Relaxed point defects in TaMg2Cu3O6 (C2/m)

Each is one defect in a periodic cell, named by the atoms that it adds and removes. Nearby atoms may have rearranged, and its site needn't be the most stable one. Unless it was free, the lattice is the bulk crystal's, which may come from another functional.

One interstitial Mg atom (Cu24Mg17O48Ta8, charge +1, atomic moments summing to 0.8 μB), loosely relaxed in r2SCAN:
97
Lattice="-10.6809 0 0.0003 1.7828 9.2387 -5.7262 1.7828 -9.2387 -5.7262" pbc="T T T"
Ta -1.835 0.004 -11.317
O 2.731 -1.481 -10.453
O -5.408 -0.001 -10.457
O 2.731 1.478 -10.451
O -2.626 -1.549 -10.433
O -0.037 -0.004 -10.406
O -2.628 1.548 -10.435
Cu -5.353 -3.074 -8.623
Cu -0.02 -3.1 -8.604
Cu -7.981 -1.542 -8.614
Cu -2.638 -1.535 -8.59
Cu -5.352 0.001 -8.611
Cu -0.033 -0.008 -8.571
Cu -7.974 1.541 -8.612
Cu -2.643 1.527 -8.591
Cu -5.355 3.072 -8.623
Cu -0.02 3.098 -8.605
O -5.367 -6.117 -6.777
O -0.05 -6.125 -6.757
O -7.955 -4.617 -6.789
O -2.602 -4.611 -6.781
O -5.372 -3.119 -6.786
O -0.037 -3.126 -6.771
O -8.045 -1.484 -6.78
O -2.697 -1.48 -6.76
O -5.272 -0.001 -6.774
O -8.044 1.483 -6.779
O -2.696 1.478 -6.76
O -5.371 3.12 -6.785
O -0.039 3.125 -6.774
O -7.951 4.619 -6.79
O -2.604 4.61 -6.784
O -5.37 6.117 -6.786
O -0.047 6.122 -6.755
O 0.05 -0.001 -6.74
Mg -6.237 -7.683 -5.758
Mg -3.549 -6.138 -5.77
Mg 1.781 -6.148 -5.753
Ta -6.232 -4.614 -5.782
Ta -0.886 -4.604 -5.754
Mg -3.559 -3.074 -5.751
Mg 1.781 -3.081 -5.752
Mg -6.233 -1.534 -5.752
Ta 1.79 0 -5.757
Mg 1.781 3.082 -5.755
Ta -6.229 4.609 -5.769
Ta -0.887 4.603 -5.757
Mg -3.551 6.138 -5.768
Mg 1.784 6.146 -5.754
Mg -6.234 7.682 -5.759
Mg -0.897 -1.54 -5.73
Ta -3.572 0 -5.731
Mg -6.232 1.533 -5.748
Mg -0.896 1.538 -5.73
Mg -3.557 3.07 -5.749
Mg -0.875 -7.662 -5.615
Mg -0.876 7.658 -5.617
O -7.087 -6.098 -4.731
O -1.77 -6.091 -4.711
O -4.526 -4.611 -4.732
O 0.822 -4.622 -4.723
O -7.088 -3.142 -4.727
O -1.753 -3.139 -4.706
O -4.42 -1.479 -4.696
O 0.93 -1.495 -4.717
O -7.196 -0.003 -4.709
O -1.87 -0.001 -4.658
O -4.414 1.474 -4.698
O 0.929 1.495 -4.717
O -7.096 3.142 -4.73
O -1.745 3.139 -4.704
O -4.522 4.611 -4.733
O 0.821 4.621 -4.724
O -7.082 6.099 -4.731
O -1.77 6.086 -4.713
Cu -4.464 -4.6 -2.895
Cu 0.896 -4.636 -2.893
Cu -7.116 -3.103 -2.893
Cu -1.803 -3.1 -2.868
Cu -4.793 -2.016 -2.916
Cu -9.758 -1.558 -2.891
Cu -7.074 0.012 -2.868
Cu -1.096 -0.009 -2.936
Cu -9.758 1.555 -2.892
Cu -4.806 2.011 -2.913
Cu -7.106 3.097 -2.891
Cu -1.808 3.102 -2.868
Cu -4.462 4.588 -2.893
Cu 0.893 4.641 -2.894
Mg -3.468 0.001 -2.2
O -9.822 -1.491 -1.063
O -4.431 -1.397 -1.083
O -1.773 -0.001 -1.084
O -4.425 1.39 -1.073
O -9.824 1.49 -1.065
O -7.017 -0.001 -1.02
Ta -10.664 -0.002 -0.023

One interstitial Ta atom (Cu24Mg16O48Ta9, charge +5), loosely relaxed in r2SCAN:
97
Lattice="-10.6809 0 0.0003 1.7828 9.2387 -5.7262 1.7828 -9.2387 -5.7262" pbc="T T T"
Ta -6.944 -0.001 -11.432
O 2.696 -1.421 -10.546
O 0.064 -0.001 -10.525
O 2.698 1.419 -10.546
O -2.561 -1.481 -10.427
O -5.308 -0.002 -10.436
O -2.562 1.478 -10.427
Cu 2.559 -1.454 -8.682
Cu 0.121 0 -8.664
Cu 2.559 1.454 -8.682
Cu -2.676 -4.6 -8.586
Cu -5.311 -3.085 -8.563
Cu 0.052 -3.113 -8.603
Cu -2.717 -1.5 -8.598
Cu -5.316 -0.002 -8.6
Cu -2.717 1.496 -8.6
Cu -5.311 3.083 -8.563
Cu 0.053 3.11 -8.605
Cu -2.675 4.599 -8.586
O -5.337 -6.081 -6.766
O -0.012 -6.095 -6.792
O -7.89 -4.678 -6.794
O -2.583 -4.591 -6.762
O 0.023 -3.127 -6.776
O -8.112 -1.546 -6.802
O -2.76 -1.459 -6.753
O -5.425 -0.002 -6.756
O 0.018 -0.001 -6.785
O -8.113 1.544 -6.801
O -2.763 1.457 -6.754
O 0.021 3.125 -6.777
O -2.585 4.589 -6.762
O -7.893 4.674 -6.793
O -5.338 6.079 -6.766
O -0.014 6.093 -6.791
O -5.394 -3.117 -6.726
O -5.395 3.114 -6.727
Ta 1.823 -0.002 -5.985
Mg -0.949 -1.608 -5.942
Ta -3.746 -0.002 -5.871
Mg -0.952 1.605 -5.948
Mg 1.805 -3.202 -5.822
Mg 1.802 3.196 -5.817
Ta -0.885 4.618 -5.75
Mg -6.129 -7.676 -5.726
Mg -0.898 -7.614 -5.714
Mg -8.87 -6.167 -5.738
Mg -3.531 -6.138 -5.732
Ta -6.202 -4.638 -5.697
Ta -0.884 -4.62 -5.749
Mg -3.567 -3.084 -5.71
Mg -6.286 -1.594 -5.676
Mg -6.286 1.591 -5.676
Mg -3.569 3.082 -5.71
Ta -6.204 4.635 -5.699
Mg -3.533 6.134 -5.732
Mg -8.872 6.164 -5.738
Mg -0.9 7.611 -5.711
Mg -6.13 7.672 -5.725
Ta -3.521 9.237 -5.725
O -7.056 -6.113 -4.674
O -1.723 -6.07 -4.7
O -4.499 -4.612 -4.687
O 0.842 -4.624 -4.718
O -7.155 -3.14 -4.705
O -1.712 -3.091 -4.733
O -4.435 -1.447 -4.688
O -7.362 -0.001 -4.716
O -4.437 1.444 -4.689
O -7.155 3.136 -4.704
O -1.712 3.087 -4.734
O -4.501 4.609 -4.688
O 0.84 4.621 -4.718
O -7.057 6.109 -4.673
O -1.725 6.067 -4.699
O 0.725 -1.314 -4.551
O -1.739 0.002 -4.616
O 0.73 1.317 -4.554
Ta -0.27 0.004 -3.42
Cu -9.733 -4.58 -2.894
Cu -7.146 -3.161 -2.872
Cu -1.729 -3.076 -2.899
Cu -4.533 -1.625 -2.87
Cu -7.19 0 -2.883
Cu -4.535 1.623 -2.87
Cu -1.729 3.073 -2.9
Cu -7.143 3.159 -2.871
Cu -9.733 4.577 -2.895
Cu -9.455 -1.996 -2.799
Cu -2.803 0 -2.76
Cu -9.448 1.995 -2.8
O -1.182 0.002 -1.657
O -4.443 -1.508 -1.051
O -6.972 -0.002 -1.066
O -4.443 1.505 -1.052
O -9.693 -1.504 -1.03
O -9.691 1.5 -1.033

One interstitial Ta atom (Cu24Mg16O48Ta9, charge +4, atomic moments summing to 0.8 μB), loosely relaxed in r2SCAN:
97
Lattice="-10.6809 0 0.0003 1.7828 9.2387 -5.7262 1.7828 -9.2387 -5.7262" pbc="T T T"
Ta -6.949 -0.002 -11.406
O 2.703 -1.433 -10.52
O 0.066 -0.001 -10.538
O 2.704 1.431 -10.521
O -2.563 -1.479 -10.429
O -5.298 -0.001 -10.431
O -2.564 1.477 -10.429
Cu 2.56 -1.469 -8.659
Cu 0.113 -0.001 -8.675
Cu 2.561 1.467 -8.66
Cu -2.676 -4.61 -8.592
Cu -5.308 -3.089 -8.575
Cu 0.056 -3.103 -8.612
Cu -2.694 -1.502 -8.596
Cu -5.295 -0.001 -8.598
Cu -2.694 1.501 -8.597
Cu -5.308 3.088 -8.576
Cu 0.056 3.1 -8.613
Cu -2.676 4.609 -8.592
O -5.337 -6.086 -6.764
O -0.003 -6.099 -6.791
O -7.899 -4.665 -6.787
O -2.587 -4.602 -6.767
O 0.019 -3.133 -6.783
O -8.109 -1.545 -6.785
O -2.74 -1.462 -6.752
O -5.384 -0.001 -6.76
O 0.015 -0.001 -6.808
O -8.109 1.544 -6.786
O -2.741 1.46 -6.752
O 0.019 3.132 -6.784
O -2.587 4.6 -6.767
O -7.899 4.662 -6.786
O -5.337 6.085 -6.764
O -0.004 6.097 -6.79
O -5.39 -3.121 -6.739
O -5.389 3.119 -6.74
Mg -0.924 -1.603 -5.908
Ta 1.797 -0.001 -5.938
Mg -0.924 1.601 -5.909
Ta -0.881 -4.623 -5.758
Mg 1.794 -3.17 -5.789
Ta -3.707 -0.001 -5.846
Mg 1.793 3.165 -5.787
Ta -0.881 4.62 -5.758
Mg -6.135 -7.678 -5.738
Mg -0.881 -7.626 -5.734
Mg -8.87 -6.165 -5.744
Mg -3.531 -6.139 -5.732
Ta -6.207 -4.631 -5.708
Mg -3.56 -3.088 -5.72
Mg -6.284 -1.581 -5.694
Mg -6.284 1.579 -5.694
Mg -3.56 3.086 -5.72
Ta -6.207 4.629 -5.709
Mg -3.531 6.136 -5.732
Mg -8.871 6.162 -5.743
Mg -0.882 7.624 -5.732
Mg -6.135 7.675 -5.738
Ta -3.522 9.238 -5.725
O -7.057 -6.117 -4.687
O -1.719 -6.084 -4.712
O -4.499 -4.614 -4.695
O 0.839 -4.623 -4.717
O -7.137 -3.14 -4.703
O -1.714 -3.11 -4.741
O -4.436 -1.461 -4.701
O -7.313 -0.001 -4.736
O -4.437 1.458 -4.701
O -7.136 3.137 -4.704
O -1.714 3.107 -4.742
O -4.5 4.611 -4.694
O 0.839 4.62 -4.717
O -7.056 6.114 -4.686
O -1.72 6.081 -4.711
O 0.763 -1.296 -4.594
O -1.799 -0.001 -4.609
O 0.764 1.298 -4.596
Ta -0.401 0.001 -3.329
Cu -9.747 -4.576 -2.891
Cu -7.137 -3.138 -2.871
Cu -1.687 -3.047 -2.901
Cu -4.573 -1.666 -2.886
Cu -7.157 -0.001 -2.9
Cu -4.574 1.663 -2.886
Cu -1.686 3.042 -2.902
Cu -7.135 3.136 -2.871
Cu -9.746 4.573 -2.891
Cu -9.455 -1.943 -2.826
Cu -9.452 1.942 -2.828
Cu -2.904 -0.001 -2.684
O -1.304 -0.001 -1.545
O -4.448 -1.507 -1.064
O -6.967 -0.001 -1.072
O -4.448 1.504 -1.064
O -9.709 -1.484 -1.037
O -9.708 1.48 -1.039

O in place of one Cu atom (Cu23Mg16O49Ta8, charge -1), loosely relaxed in r2SCAN:
96
Lattice="-10.6809 0 0.0003 1.7828 9.2387 -5.7262 1.7828 -9.2387 -5.7262" pbc="T T T"
Ta -7.074 -0.005 -11.433
O -2.619 -1.497 -10.444
O 2.754 -1.509 -10.426
O -5.357 -0.008 -10.434
O -0.036 -0.029 -10.436
O 2.732 1.442 -10.43
O -2.603 1.465 -10.423
Cu -5.279 -3.071 -8.59
Cu -2.696 -1.552 -8.624
Cu -7.938 -1.525 -8.588
Cu -5.323 -0.011 -8.595
Cu 0.053 0.119 -8.607
Cu -7.997 1.408 -8.6
Cu -2.638 1.568 -8.584
Cu -0.013 2.833 -8.614
Cu -5.204 3.088 -8.591
Cu -2.75 4.622 -8.572
Cu -2.563 -4.624 -8.495
Cu -0.053 -3.228 -8.507
O -5.336 -6.1 -6.753
O -7.878 -4.62 -6.77
O -5.336 -3.139 -6.753
O -8.028 -1.484 -6.756
O -2.713 -1.425 -6.811
O -5.252 0.007 -6.761
O 0.111 0.056 -6.777
O -8.01 1.484 -6.77
O -5.315 3.142 -6.759
O -0.045 3.105 -6.752
O -5.313 6.095 -6.757
O -0.047 6.132 -6.751
O -0.059 -6.072 -6.674
O -0.06 -3.168 -6.671
O -2.673 1.518 -6.744
O -7.895 4.618 -6.713
O -2.575 4.619 -6.737
O -2.511 -4.621 -6.628
Mg -0.844 -7.737 -5.86
Mg -0.845 -1.503 -5.859
Mg -3.512 -6.169 -5.763
Mg -3.511 -3.071 -5.766
Mg -8.855 3.098 -5.767
Ta -6.263 4.618 -5.781
Mg -8.855 6.139 -5.769
Mg -6.2 -7.696 -5.745
Mg 1.759 -6.129 -5.739
Ta -6.203 -4.62 -5.696
Mg 1.76 -3.112 -5.739
Mg -6.2 -1.544 -5.744
Ta -8.856 0.005 -5.708
Ta -3.532 0.017 -5.732
Mg -6.197 1.556 -5.749
Mg -0.867 1.562 -5.678
Mg -3.549 3.113 -5.667
Ta -0.862 4.617 -5.715
Mg -3.548 6.124 -5.665
Mg -6.196 7.681 -5.748
Mg -0.866 7.676 -5.676
Ta -3.533 9.22 -5.733
Ta -0.873 -4.622 -5.294
O -1.749 -6.407 -4.737
O -7.053 -6.125 -4.704
O -4.489 -4.62 -4.687
O 0.907 -4.62 -4.699
O -7.051 -3.116 -4.702
O -1.751 -2.835 -4.737
O -4.386 -1.467 -4.697
O 0.949 -1.444 -4.704
O -7.14 0.007 -4.709
O -1.818 0.028 -4.71
O -4.401 1.495 -4.717
O 0.971 1.506 -4.7
O -7.042 3.104 -4.695
O 0.85 4.619 -4.714
O -7.042 6.133 -4.696
O -1.722 3.161 -4.643
O -4.517 4.618 -4.625
O -1.72 6.075 -4.642
O -1.527 -4.621 -3.319
Cu -6.984 -3.089 -2.863
Cu -1.8 -2.837 -2.887
Cu -4.417 -1.575 -2.857
Cu -9.776 -1.406 -2.873
Cu -1.73 -0.119 -2.881
Cu -7.113 0.01 -2.869
Cu -9.722 1.518 -2.862
Cu -4.478 1.554 -2.898
Cu -7.056 3.07 -2.864
Cu -9.76 4.62 -2.874
Cu -1.837 3.227 -2.783
O -1.672 -0.058 -1.051
O -4.495 1.424 -1.084
O -9.792 -1.484 -1.042
O -4.455 -1.52 -1.018
O -7.036 -0.009 -1.035
O -9.81 1.482 -1.029

O in place of one Cu atom (Cu23Mg16O49Ta8, charge -3), loosely relaxed in r2SCAN:
96
Lattice="-10.6809 0 0.0003 1.7828 9.2387 -5.7262 1.7828 -9.2387 -5.7262" pbc="T T T"
Ta -7.118 0.025 -11.427
Ta -1.76 -0.005 -11.419
O -2.585 -1.491 -10.405
O 2.72 -1.477 -10.4
O -5.396 -0.004 -10.391
O -0.036 0.002 -10.419
O -2.599 1.5 -10.427
Cu -6.824 2.75 -8.995
Cu -7.889 -4.617 -8.585
Cu -2.63 -4.524 -8.598
Cu -0.069 -3.061 -8.629
Cu -7.946 -1.589 -8.565
Cu -2.59 -1.6 -8.577
Cu -5.375 -0.068 -8.558
Cu -0.031 0.015 -8.575
Cu -2.399 1.588 -8.586
Cu 0.088 3.018 -8.646
Cu -2.476 4.541 -8.581
Cu -5.338 -3.113 -8.502
O 2.089 2.986 -8.365
O -0.057 -6.095 -6.806
O -2.622 -4.59 -6.774
O -0.074 -3.122 -6.807
O -2.662 1.462 -6.759
O -0.097 3.106 -6.756
O -2.572 4.625 -6.752
O -5.417 -6.119 -6.718
O -7.893 -4.638 -6.748
O -5.393 -3.188 -6.668
O -8.016 -1.552 -6.736
O -2.675 -1.509 -6.747
O -5.239 -0.051 -6.73
O 0.102 -0.014 -6.743
O -7.847 1.246 -6.668
O -5.381 3.141 -6.691
O -7.856 4.838 -6.699
O -5.34 6.137 -6.703
O 0.012 6.101 -6.747
Mg 1.921 3.001 -6.406
Mg 1.767 -6.173 -5.893
Mg -3.56 -6.157 -5.804
Mg 1.78 -3.077 -5.782
Ta -3.527 -0.014 -5.757
Mg -3.548 3.096 -5.766
Mg -3.531 6.147 -5.754
Mg -6.227 -7.715 -5.675
Mg -0.86 -7.709 -5.741
Ta -0.886 -4.621 -5.704
Mg -3.573 -3.104 -5.726
Mg -6.214 -1.589 -5.694
Mg -0.844 -1.549 -5.718
Ta -8.836 0.011 -5.711
Mg -0.852 1.529 -5.686
Ta -6.191 4.567 -5.728
Ta -0.817 4.599 -5.726
Mg -6.225 7.672 -5.671
Mg -0.865 7.683 -5.72
Ta -6.264 -4.691 -5.551
Mg -6.185 1.515 -5.649
Mg -8.838 6.186 -5.628
O 0.956 -7.75 -4.866
O -1.784 -6.117 -4.794
O 0.821 -4.541 -4.807
O -4.481 -4.667 -4.676
O -1.755 -3.132 -4.703
O -4.37 -1.5 -4.689
O 0.939 -1.546 -4.69
O -1.819 -0.026 -4.701
O -4.359 1.47 -4.7
O 0.944 1.469 -4.728
O -7.088 3.136 -4.684
O -1.752 3.121 -4.711
O -4.448 4.651 -4.691
O 0.807 4.671 -4.67
O -1.74 6.116 -4.728
O -7.16 -6.133 -4.597
O -7.104 -3.161 -4.643
O -7.128 -0.111 -4.608
O -7.03 6.131 -4.593
Cu 0.84 -4.325 -2.885
Cu -1.699 -3.112 -2.859
Cu -4.378 -1.506 -2.858
Cu -1.803 -0.095 -2.87
Cu -9.642 1.52 -2.901
Cu -4.36 1.493 -2.869
Cu -7.258 3.116 -2.851
Cu -1.863 3.108 -2.898
Cu -7.282 -3.041 -2.811
Cu -9.73 -1.679 -2.848
Cu -7.148 -0.116 -2.793
O -9.746 1.459 -1.071
O -9.796 -1.48 -1.013
O -4.465 -1.471 -1.028
O -1.722 -0.062 -1.048
O -7.047 -0.014 -0.967
O -4.475 1.459 -1.046

O in place of one Cu atom (Cu23Mg16O49Ta8, charge -2, atomic moments summing to 1 μB), loosely relaxed in r2SCAN:
96
Lattice="-10.6809 0 0.0003 1.7828 9.2387 -5.7262 1.7828 -9.2387 -5.7262" pbc="T T T"
Ta -7.091 -0.003 -11.443
O -2.632 -1.504 -10.455
O 2.751 -1.505 -10.421
O -5.366 -0.009 -10.44
O -0.044 -0.031 -10.444
O 2.733 1.44 -10.427
O -2.609 1.459 -10.43
Cu -5.265 -3.059 -8.587
Cu -2.71 -1.552 -8.636
Cu -7.94 -1.528 -8.585
Cu -5.319 -0.017 -8.601
Cu 0.044 0.144 -8.61
Cu 2.633 1.42 -8.599
Cu -2.607 1.579 -8.586
Cu -0.024 2.83 -8.599
Cu -5.2 3.088 -8.592
Cu -2.719 4.62 -8.572
Cu -2.55 -4.621 -8.491
Cu -0.056 -3.233 -8.5
O -7.844 -4.619 -6.783
O -5.326 -3.138 -6.75
O -8.022 -1.487 -6.753
O -2.727 -1.408 -6.827
O -5.26 0.009 -6.766
O 0.101 0.048 -6.769
O -8.021 1.49 -6.766
O -5.322 3.146 -6.76
O -5.322 6.091 -6.759
O -5.326 -6.102 -6.75
O -0.043 -6.086 -6.67
O -0.043 -3.154 -6.67
O -2.68 1.525 -6.743
O -0.059 3.101 -6.72
O -7.9 4.618 -6.697
O -2.589 4.619 -6.734
O -0.059 6.136 -6.72
O -2.507 -4.62 -6.632
Mg -0.859 -7.72 -5.861
Mg -0.859 -1.521 -5.86
Mg -3.498 -6.166 -5.773
Mg 1.769 -6.127 -5.756
Mg -3.498 -3.074 -5.774
Mg 1.769 -3.113 -5.754
Mg -6.206 1.551 -5.757
Mg -8.866 3.097 -5.762
Ta -6.266 4.618 -5.776
Mg -8.866 6.14 -5.763
Mg -6.206 7.685 -5.756
Mg -6.198 -7.701 -5.743
Ta -6.193 -4.62 -5.686
Mg -6.197 -1.539 -5.743
Ta -8.872 0.001 -5.718
Ta -3.532 0.018 -5.731
Mg -0.876 1.566 -5.668
Mg -3.552 3.113 -5.666
Ta -0.864 4.618 -5.724
Mg -3.552 6.124 -5.665
Mg -0.876 7.671 -5.668
Ta -3.533 9.219 -5.732
Ta -0.862 -4.62 -5.247
O -1.779 -6.396 -4.758
O -1.779 -2.845 -4.758
O -7.043 -6.128 -4.704
O -4.478 -4.62 -4.686
O 0.962 -4.621 -4.741
O -7.043 -3.113 -4.703
O -4.391 -1.461 -4.703
O 0.951 -1.441 -4.7
O -7.148 0.007 -4.714
O -1.826 0.029 -4.718
O -4.415 1.502 -4.729
O 0.969 1.502 -4.695
O -7.044 3.099 -4.693
O 0.849 4.619 -4.709
O -7.044 6.137 -4.693
O -1.738 3.164 -4.633
O -4.524 4.618 -4.622
O -1.737 6.072 -4.633
O -1.275 -4.621 -3.293
Cu -6.982 -3.089 -2.864
Cu -1.807 -2.833 -2.873
Cu -4.389 -1.583 -2.86
Cu 0.849 -1.421 -2.872
Cu -1.738 -0.147 -2.884
Cu -7.103 0.016 -2.875
Cu -9.723 1.525 -2.859
Cu -4.493 1.552 -2.91
Cu -7.047 3.057 -2.86
Cu -9.761 4.62 -2.877
Cu -1.84 3.232 -2.774
O -4.51 1.407 -1.101
O -9.804 -1.491 -1.039
O -4.463 -1.527 -1.017
O -7.044 -0.011 -1.04
O -1.683 -0.049 -1.043
O -9.806 1.485 -1.027

O in place of one Mg atom (Cu24Mg15O49Ta8, charge -2), loosely relaxed in r2SCAN:
96
Lattice="-10.6809 0 0.0003 1.7828 9.2387 -5.7262 1.7828 -9.2387 -5.7262" pbc="T T T"
O 2.7 -1.547 -10.453
O -2.646 -1.521 -10.441
O -5.401 -0.006 -10.413
O -0.077 -0.033 -10.437
O -2.619 1.466 -10.426
O 2.591 1.261 -10.337
Cu 0.051 -3.108 -8.618
Cu -2.67 -1.551 -8.609
Cu 2.68 -1.54 -8.621
Cu -5.331 -0.017 -8.585
Cu 0.045 -0.044 -8.607
Cu -2.704 1.519 -8.603
Cu 0.059 3.093 -8.613
Cu -5.297 -3.087 -8.525
Cu 2.587 1.441 -8.545
Cu -5.249 3.06 -8.542
Cu 2.58 4.813 -8.393
O -0.433 -6.225 -6.988
O -7.712 -4.418 -6.897
O -2.584 -4.612 -6.77
O 0.029 -3.138 -6.778
O -8.02 -1.459 -6.775
O -2.684 -1.472 -6.779
O 0.094 -0.029 -6.77
O -2.697 1.472 -6.776
O 0 3.108 -6.789
O -2.628 4.624 -6.795
O -0.036 6.092 -6.82
O -5.349 -6.131 -6.743
O -5.288 -3.106 -6.699
O -5.259 -0.007 -6.749
O -8.022 1.504 -6.719
O -5.387 3.138 -6.722
O -5.395 6.066 -6.735
O -7.942 4.6 -6.622
Mg -0.878 -7.723 -5.75
Ta -0.8 -4.711 -5.812
Mg -8.832 -3.103 -5.821
Mg -0.871 1.517 -5.775
Mg -3.551 3.065 -5.775
Ta -0.885 4.613 -5.818
Ta 1.777 -9.164 -5.737
Mg -6.26 -7.69 -5.727
Mg -3.538 -6.143 -5.736
Ta -6.258 -4.667 -5.699
Mg -3.52 -3.114 -5.736
Mg -6.196 -1.572 -5.73
Mg -0.868 -1.588 -5.736
Ta -8.882 -0.016 -5.717
Ta -3.538 -0.023 -5.73
Mg -6.214 1.525 -5.727
Mg -8.893 3.062 -5.694
Mg -8.898 6.174 -5.694
Mg -3.553 6.152 -5.739
Mg -6.257 7.697 -5.727
Mg -0.865 7.69 -5.736
Ta -6.21 4.612 -5.626
O 1.021 -5.312 -5.288
O -1.752 -3.148 -4.766
O -1.734 3.112 -4.811
O -1.71 -6.114 -4.704
O -4.455 -4.611 -4.723
O -7.086 -3.129 -4.681
O -4.383 -1.469 -4.681
O 0.944 -1.44 -4.678
O -7.159 -0.019 -4.702
O -1.815 -0.009 -4.727
O -4.392 1.486 -4.72
O 0.917 1.492 -4.727
O -7.065 3.091 -4.661
O -4.46 4.604 -4.698
O 0.788 4.607 -4.742
O -1.728 6.068 -4.732
O -6.886 -6.106 -4.609
O -7.055 6.103 -4.635
O 0.716 -4.101 -4.425
Cu -1.989 3 -3.02
Cu -4.455 -4.61 -2.901
Cu -1.751 -3.106 -2.934
Cu -4.444 -1.551 -2.855
Cu -7.133 -0.021 -2.863
Cu -1.75 -0.028 -2.891
Cu -9.748 1.454 -2.898
Cu -4.427 1.554 -2.881
Cu -4.414 4.577 -2.865
Cu -9.729 4.734 -2.938
Cu -7.109 -3.092 -2.845
Cu 0.88 -1.532 -2.833
Cu -7.076 3.063 -2.835
O -1.721 -0.031 -1.06
O -9.754 1.339 -1.099
O -9.826 -1.548 -0.997
O -4.484 -1.511 -1.025
O -7.063 -0.03 -1.028
O -4.536 1.446 -1.045
Ta -5.354 -0.006 -0.004

O in place of one Mg atom (Cu24Mg15O49Ta8, charge -4), loosely relaxed in r2SCAN:
96
Lattice="-10.6809 0 0.0003 1.7828 9.2387 -5.7262 1.7828 -9.2387 -5.7262" pbc="T T T"
Ta -1.801 -0.004 -11.425
O 2.695 -1.565 -10.415
O -2.662 -1.533 -10.4
O -0.112 -0.078 -10.371
O -5.406 -0.008 -10.371
O -2.623 1.468 -10.39
O 2.665 1.254 -10.249
Cu 2.512 -4.591 -8.578
Cu 0.026 -2.834 -8.556
Cu -2.544 -1.582 -8.56
Cu 2.632 -1.549 -8.579
Cu -2.722 1.553 -8.568
Cu 0.055 3.248 -8.638
Cu -2.609 4.614 -8.588
Cu -5.319 -3.143 -8.516
Cu -0.031 -0.243 -8.521
Cu -5.367 0.022 -8.543
Cu -7.976 1.468 -8.471
Cu -5.278 3.004 -8.528
O 0.476 -4.691 -7.917
O -0.353 -6.556 -6.787
O -2.528 -4.609 -6.796
O -7.699 -4.405 -6.814
O -0.027 3.139 -6.79
O -7.929 4.61 -6.801
O -0.047 6.062 -6.792
O -5.327 -6.122 -6.719
O -5.256 -3.109 -6.679
O -0.011 -2.795 -6.67
O -8.017 -1.433 -6.73
O -2.702 -1.441 -6.732
O -5.28 0.009 -6.709
O 0.088 0.024 -6.687
O -8.003 1.52 -6.655
O -2.714 1.491 -6.741
O -5.389 3.102 -6.706
O -2.641 4.61 -6.75
O -5.395 6.108 -6.724
O -8.033 7.681 -6.661
Ta -0.577 -4.729 -6.159
Mg -0.882 1.554 -5.754
Ta 1.756 -9.176 -5.722
Mg -6.26 -7.687 -5.702
Mg -3.461 -6.112 -5.701
Ta -6.242 -4.657 -5.674
Mg -8.87 -3.091 -5.736
Mg -3.45 -3.139 -5.695
Mg -6.193 -1.566 -5.711
Ta -8.898 -0.001 -5.682
Ta -3.547 -0.016 -5.697
Mg -3.566 3.071 -5.712
Mg 1.762 3.089 -5.726
Ta -6.26 4.615 -5.726
Ta -0.912 4.608 -5.712
Mg -3.572 6.15 -5.707
Mg 1.751 6.151 -5.705
Mg -0.88 7.661 -5.718
Mg -6.221 1.532 -5.641
Mg -6.266 7.694 -5.644
Mg -0.901 -7.761 -5.452
Mg -0.894 -1.547 -5.521
O 0.776 -4.552 -4.788
O -1.689 -6.076 -4.727
O -4.432 -4.605 -4.687
O -1.702 -3.175 -4.738
O -4.385 -1.466 -4.651
O -7.155 -0.005 -4.65
O -1.844 0.038 -4.669
O -4.408 1.499 -4.678
O 0.914 1.53 -4.694
O -1.743 3.1 -4.741
O -7.103 3.153 -4.666
O -4.521 4.609 -4.716
O 0.804 4.597 -4.722
O -1.75 6.094 -4.707
O -6.892 -6.108 -4.59
O -7.064 -3.102 -4.649
O 1.004 -1.42 -4.577
O -7.092 6.047 -4.642
Cu 0.779 -4.598 -2.947
Cu -1.73 -3.234 -2.923
Cu 0.883 1.548 -2.863
Cu -1.862 2.746 -2.888
Cu -4.467 4.629 -2.882
Cu -7.117 -3.019 -2.827
Cu -9.723 -1.564 -2.758
Cu -4.463 -1.543 -2.826
Cu -7.14 -0.06 -2.816
Cu -1.838 0.163 -2.813
Cu -4.297 1.544 -2.831
Cu -7.142 3.143 -2.826
O -9.755 1.324 -1.069
O -4.503 -1.518 -0.998
O -1.73 -0.078 -0.981
O -7.092 -0.044 -0.979
O -4.578 1.413 -1.015
